Relaxed surfaces of BiPO4 (I41/a)

Miller indices refer to the conventional cell with roughly a = 4.9 Å, c = 11.7 Å. A slab's termination, or an adsorbate's site, needn't be the most stable one. Unless it was free, the lattice is the bulk crystal's, which may come from another functional.

A (001) slab (4 Bi, 16 O and 4 P atoms), relaxed in r2SCAN:
24
Lattice="4.908 0 0 0 4.908 0 0 0 24.9342" pbc="T T F"
O 3.807 3.005 7.283
O 1.101 4.357 7.283
P 0 3.681 8.089
Bi 2.454 1.227 8.163
O 0.655 2.545 8.98
O 4.253 4.817 8.98
O 3.037 2.5 10.148
O 1.871 4.862 10.148
Bi 0 1.227 10.99
P 2.454 3.681 10.984
O 1.295 3.115 11.827
O 3.613 4.247 11.827
O 1.295 0.661 13.107
O 3.613 1.793 13.107
P 2.454 1.227 13.95
Bi 0 3.681 13.944
O 3.037 0.046 14.786
O 1.871 2.408 14.786
O 0.655 0.091 15.954
O 4.253 2.363 15.954
P 0 1.227 16.845
Bi 2.454 3.681 16.771
O 3.807 0.551 17.651
O 1.101 1.903 17.651

A (101) slab (6 Bi, 24 O and 6 P atoms), relaxed in r2SCAN with the first 12 atoms held:
36
Lattice="4.908 0 0 -2.454 6.3492 0 0 0 26.9081" pbc="T T F"
Bi -1.227 4.854 11.757
O -0.066 0.649 12.029
O 3.103 2.434 12.144
O 0.649 3.575 12.622
P 3.681 1.205 12.888
O 2.52 0.202 13.095
O 2.388 4.908 13.814
P 1.227 3.905 14.02
O 4.259 1.536 14.286
O 1.805 2.677 14.764
O 0.066 4.462 14.88
Bi 1.227 0.257 15.152
O -0.484 1.926 7.198
Bi 1.149 0.09 7.405
O 3.202 4.157 7.476
P 3.575 2.808 8.097
O 0.667 5.531 8.068
O 2.219 1.997 8.397
O 0.122 0.182 9.319
O -0.684 3.052 9.508
P 1.241 5.684 9.473
O 1.758 4.407 10.171
O 0.195 6.321 10.386
Bi 1.193 2.166 10.504
Bi 3.715 2.944 16.404
O 2.259 5.139 16.522
O 3.15 0.704 16.737
O 0.684 2.058 17.4
P 1.213 5.776 17.435
O -0.122 4.928 17.589
O 2.689 3.113 18.511
P 1.333 2.303 18.811
O 1.787 5.929 18.84
O 1.706 0.953 19.432
Bi -1.149 5.02 19.503
O 0.484 3.185 19.71

A (114) slab (10 Bi, 40 O and 10 P atoms), relaxed in r2SCAN with the first 26 atoms held:
60
Lattice="6.9409 0 0 3.4705 9.0811 0 0 0 27.4086" pbc="T T F"
O 8.314 6.244 11.287
O 5.568 7.737 11.646
O 6.486 3.126 11.706
O 3.833 5.613 11.819
O 1.28 1.001 11.879
P 4.338 8.597 12.026
Bi 7.809 8.597 12.026
Bi 2.603 2.731 13.145
P 6.073 2.731 13.145
O 5.661 1.246 13.292
O 6.579 5.715 13.352
O 4.843 3.591 13.525
O 3.925 8.202 13.465
O 3.015 0.473 13.944
O 2.097 5.084 13.884
O 7.303 2.96 14.057
O 8.221 7.43 14.117
Bi 4.338 5.945 14.264
P 7.809 5.945 14.264
P 2.603 0.078 15.383
Bi 6.073 0.078 15.383
O 5.661 7.674 15.53
O 3.108 3.063 15.59
O 7.396 5.55 15.703
O 1.373 0.938 15.763
O 5.568 2.432 16.122
O 7.554 7.927 7.433
O 3.591 2.148 8.337
P 6.61 7.835 8.632
Bi 9.558 8.078 8.701
O 5.444 8.868 8.725
O 6.055 6.45 8.879
O 5.899 1.314 9.111
P 4.717 2.25 9.395
O 2.986 5.944 9.443
O 5.166 3.692 9.49
Bi 1.839 1.871 9.618
O 7.664 8.237 9.769
O 3.877 1.743 10.706
P 2.601 5.451 10.846
O 2.234 3.942 10.874
Bi 5.982 5.247 10.867
O 10.074 8.386 11.071
O 3.808 0.289 16.337
Bi 7.899 3.428 16.542
O 4.707 4.734 16.535
P 4.34 3.224 16.562
O 3.064 6.933 16.703
O 6.218 0.439 17.639
Bi 5.102 6.805 17.791
O 8.716 4.984 17.919
O 3.955 2.732 17.966
P 9.165 6.425 18.014
O 7.983 7.362 18.297
O 0.886 2.225 18.53
Bi 4.323 0.598 18.707
O 4.967 8.889 18.684
P 0.331 0.84 18.777
O 3.35 6.527 19.071
O 6.328 0.749 19.975

A (103) slab (8 Bi, 32 O and 8 P atoms), relaxed in r2SCAN with the first 20 atoms held:
48
Lattice="4.908 0 0 -2.454 9.4069 0 0 0 27.4447" pbc="T T F"
O 2.388 2.464 11.555
P -1.227 8.202 11.813
O -0.649 6.767 11.874
O -0.066 9.18 12.115
O 0.066 1.56 12.275
O 0.649 3.973 12.515
P 1.227 2.538 12.577
O 2.52 8.276 12.834
Bi 1.227 6.281 13.34
O 3.103 4.743 13.484
O 1.805 2.155 13.961
Bi 3.681 0.618 14.104
O -0.066 8.03 14.611
O -0.649 2.926 14.93
P 3.681 4.361 14.868
O -0.066 5.339 15.17
O 2.52 7.125 15.33
O 0.649 0.132 15.57
P -1.227 8.104 15.632
O 2.52 4.435 15.889
O 0.549 3.287 7.434
Bi 3.597 4.736 7.502
O 1.97 6.182 8.041
O 1.741 1.3 8.625
P 1.206 2.709 8.71
O 2.522 3.632 8.968
O -0.251 5.613 9.113
P 1.124 6.434 9.298
O 0.69 7.898 9.324
O 0.193 2.863 9.858
Bi 3.606 0.416 10.206
O -1.813 8.617 10.466
O 1.741 5.919 10.598
Bi 3.693 4.336 11.095
Bi 1.215 2.563 16.35
O 3.167 0.98 16.847
O -0.641 7.689 16.979
Bi 1.302 6.483 17.239
O -0.193 4.036 17.587
P 3.784 0.464 18.146
O 1.764 8.407 18.121
O 0.251 1.285 18.331
O 2.386 3.267 18.476
P 3.702 4.19 18.734
O 3.167 5.599 18.82
O 2.938 0.717 19.404
Bi 1.311 2.162 19.942
O -0.549 3.612 20.011
